Relaxed structures from a DFT study of SiMe3Cl adsorbed on a free monolayer of MoS2

They can include metastable forms and reference structures, such as a clean host or a free molecule. Learned potentials proposed many of the starting structures, and made any amorphous part.

A slab (C3ClH9Mo16S32Si), relaxed in r2SCAN+rVV10 with the first atom held:
62
Lattice="12.6927 0 0 -6.3464 10.9922 0 0 0 24" pbc="T T F"
S 1.587 0.916 5
S 4.759 0.916 5
S 7.932 0.916 5
S 11.106 0.915 5
S 0 3.663 5.001
S 3.173 3.664 5.001
S 6.346 3.664 5.002
S 9.519 3.664 5
S -1.587 6.411 5
S 1.586 6.411 5
S 4.759 6.411 5
S 7.932 6.411 5
S -3.174 9.16 4.999
S -0.001 9.159 4.999
S 3.173 9.159 4.999
S 6.347 9.16 4.999
Mo 0.001 1.832 6.556
Mo 3.173 1.832 6.556
Mo 6.346 1.831 6.556
Mo 9.518 1.832 6.554
Mo -1.587 4.58 6.555
Mo 1.587 4.579 6.556
Mo 4.759 4.58 6.557
Mo 7.933 4.58 6.556
Mo -3.174 7.328 6.554
Mo 0 7.327 6.555
Mo 3.173 7.327 6.555
Mo 6.346 7.327 6.554
Mo -4.76 10.076 6.556
Mo -1.587 10.076 6.554
Mo 1.586 10.076 6.554
Mo 4.76 10.074 6.554
S 1.588 0.915 8.111
S 4.759 0.914 8.112
S 7.933 0.915 8.111
S 11.104 0.915 8.108
S 0 3.665 8.111
S 3.172 3.663 8.113
S 6.346 3.663 8.112
S 9.519 3.663 8.111
S -1.587 6.412 8.111
S 1.586 6.412 8.111
S 4.76 6.413 8.112
S 7.933 6.413 8.111
S -3.172 9.159 8.11
S -0.001 9.16 8.11
S 3.171 9.158 8.109
S 6.347 9.158 8.109
H 4.775 10.068 10.501
H -0.039 1.74 10.55
Cl -4.644 9.967 11.327
C 0.037 1.669 11.637
C 4.875 9.981 11.584
H 4.922 8.919 11.833
H 0.951 2.18 11.944
H 3.971 10.398 12.037
H -0.814 2.204 12.067
Si 6.382 10.885 12.187
C -6.119 10.737 14.03
H 6.619 9.69 14.336
H 1.14 0.236 14.372
H 12.073 0.21 14.54

A slab (C3ClH9Mo16S32Si), relaxed in r2SCAN+rVV10 with the first atom held:
62
Lattice="12.6927 0 0 -6.3464 10.9922 0 0 0 24" pbc="T T F"
S 1.587 0.916 5
S 4.76 0.918 4.999
S 7.934 0.918 4.999
S 11.107 0.918 4.999
S 0 3.666 4.998
S 3.174 3.666 4.998
S 6.348 3.666 4.999
S 9.52 3.666 4.999
S -1.586 6.414 4.998
S 1.587 6.415 4.998
S 4.761 6.415 4.998
S 7.933 6.414 4.999
S -3.174 9.162 4.998
S 0.001 9.162 4.999
S 3.174 9.162 4.999
S 6.348 9.162 4.999
Mo 0 1.834 6.554
Mo 3.174 1.834 6.554
Mo 6.347 1.834 6.554
Mo 9.52 1.834 6.555
Mo -1.586 4.582 6.554
Mo 1.587 4.583 6.552
Mo 4.761 4.583 6.553
Mo 7.934 4.582 6.555
Mo -3.172 7.33 6.554
Mo 0 7.33 6.554
Mo 3.174 7.33 6.554
Mo 6.347 7.331 6.554
Mo -4.759 10.076 6.557
Mo -1.587 10.077 6.553
Mo 1.587 10.078 6.554
Mo 4.761 10.077 6.554
S 1.587 0.917 8.108
S 4.761 0.916 8.11
S 7.933 0.918 8.11
S 11.106 0.917 8.11
S 0.001 3.669 8.108
S 3.173 3.669 8.107
S 6.346 3.666 8.11
S 9.521 3.666 8.111
S -1.586 6.415 8.11
S 1.587 6.414 8.109
S 4.761 6.415 8.11
S 7.934 6.415 8.111
S -3.171 9.161 8.11
S 0 9.162 8.11
S 3.174 9.162 8.11
S 6.346 9.161 8.111
H 0.04 1.899 10.535
H 3.141 1.938 10.52
Cl -4.713 10.06 11.369
C 0.056 1.819 11.623
C 3.135 1.862 11.609
H 4.041 1.335 11.913
H 11.861 1.265 11.932
H -0.012 2.831 12.033
H 3.177 2.876 12.014
Si 1.61 0.981 12.203
C 1.623 0.77 14.051
H 0.75 0.209 14.389
H 2.515 0.235 14.379
H 1.611 1.745 14.545

A slab (C3ClH9Mo16S32Si), relaxed in r2SCAN+rVV10 with the first atom held:
62
Lattice="12.6927 0 0 -6.3464 10.9922 0 0 0 24" pbc="T T F"
S 1.587 0.916 5
S 4.764 0.915 5
S 7.936 0.915 5.004
S 11.108 0.916 5.004
S 0.002 3.663 5.004
S 3.175 3.664 5
S 6.349 3.663 5.004
S 9.522 3.663 5.005
S -1.585 6.41 5.003
S 1.59 6.41 5.002
S 4.761 6.41 5.002
S 7.935 6.41 5.003
S -3.171 9.158 5
S 0.003 9.159 5.001
S 3.176 9.159 5.003
S 6.348 9.159 5.001
Mo 0.003 1.831 6.559
Mo 3.176 1.83 6.553
Mo 6.348 1.831 6.559
Mo 9.522 1.831 6.56
Mo -1.584 4.579 6.56
Mo 1.59 4.578 6.558
Mo 4.761 4.578 6.558
Mo 7.935 4.579 6.56
Mo -3.171 7.327 6.557
Mo 0.002 7.327 6.555
Mo 3.175 7.326 6.559
Mo 6.348 7.327 6.556
Mo -4.757 10.076 6.555
Mo -1.585 10.075 6.555
Mo 1.588 10.075 6.558
Mo 4.763 10.076 6.557
S 1.591 0.915 8.111
S 4.76 0.915 8.111
S 7.934 0.914 8.115
S 11.11 0.914 8.115
S 0.004 3.663 8.116
S 3.175 3.658 8.11
S 6.347 3.663 8.115
S 9.522 3.663 8.115
S -1.583 6.412 8.114
S 1.586 6.41 8.111
S 4.764 6.41 8.112
S 7.934 6.412 8.114
S -3.171 9.16 8.111
S 0 9.159 8.111
S 3.176 9.16 8.112
S 6.351 9.159 8.111
H 1.678 8.248 10.569
H 4.741 8.187 10.591
Cl 3.14 5.295 11.288
C 1.665 8.093 11.65
C 4.739 8.019 11.67
H 5.621 7.426 11.918
H 0.751 7.55 11.899
H 1.619 9.076 12.127
Si 3.177 7.169 12.207
H 4.834 8.993 12.159
C 3.156 6.867 14.042
H 2.258 6.324 14.34
H 4.023 6.282 14.353
H 3.175 7.816 14.585

A slab (C3ClH9Mo16S32Si), relaxed in r2SCAN+rVV10 with the first atom held:
62
Lattice="12.6927 0 0 -6.3464 10.9922 0 0 0 24" pbc="T T F"
S 1.587 0.916 5
S 4.756 0.917 5.001
S 7.93 0.916 4.999
S 11.103 0.916 4.999
S -0.001 3.667 4.999
S 3.171 3.665 5.002
S 6.343 3.667 4.999
S 9.516 3.667 4.997
S -1.588 6.416 5
S 1.585 6.414 5.003
S 4.756 6.414 5.002
S 7.929 6.415 5
S -3.175 9.163 5.001
S -0.003 9.162 5.003
S 3.171 9.161 5.003
S 6.345 9.162 5.002
Mo -0.002 1.834 6.552
Mo 3.172 1.833 6.558
Mo 6.343 1.834 6.554
Mo 9.516 1.835 6.553
Mo -1.59 4.583 6.553
Mo 1.584 4.582 6.557
Mo 4.758 4.582 6.556
Mo 7.93 4.582 6.554
Mo -3.176 7.331 6.554
Mo -0.003 7.33 6.558
Mo 3.171 7.33 6.559
Mo 6.344 7.33 6.556
Mo -4.761 10.077 6.558
Mo -1.59 10.078 6.558
Mo 1.584 10.078 6.558
Mo 4.758 10.078 6.557
S 1.583 0.919 8.109
S 4.76 0.919 8.112
S 7.93 0.92 8.11
S 11.102 0.921 8.108
S -0.006 3.666 8.108
S 3.172 3.666 8.113
S 6.345 3.665 8.111
S 9.516 3.666 8.108
S -1.591 6.413 8.11
S 1.584 6.413 8.114
S 4.758 6.413 8.113
S 7.931 6.414 8.111
S -3.175 9.159 8.113
S -0.003 9.162 8.114
S 3.171 9.163 8.114
S 6.345 9.16 8.113
H 12.602 0.101 10.563
H 1.434 2.794 10.564
Cl 3.169 0.04 11.363
C 0.001 0.057 11.65
C 1.511 2.739 11.652
H 2.427 3.253 11.949
H 6.386 9.998 11.941
H 11.79 0.497 12.08
H 0.662 3.281 12.075
Si 1.512 0.972 12.226
C 1.719 0.854 14.07
H 2.633 1.351 14.396
H -4.581 10.805 14.394
H 0.875 1.328 14.578
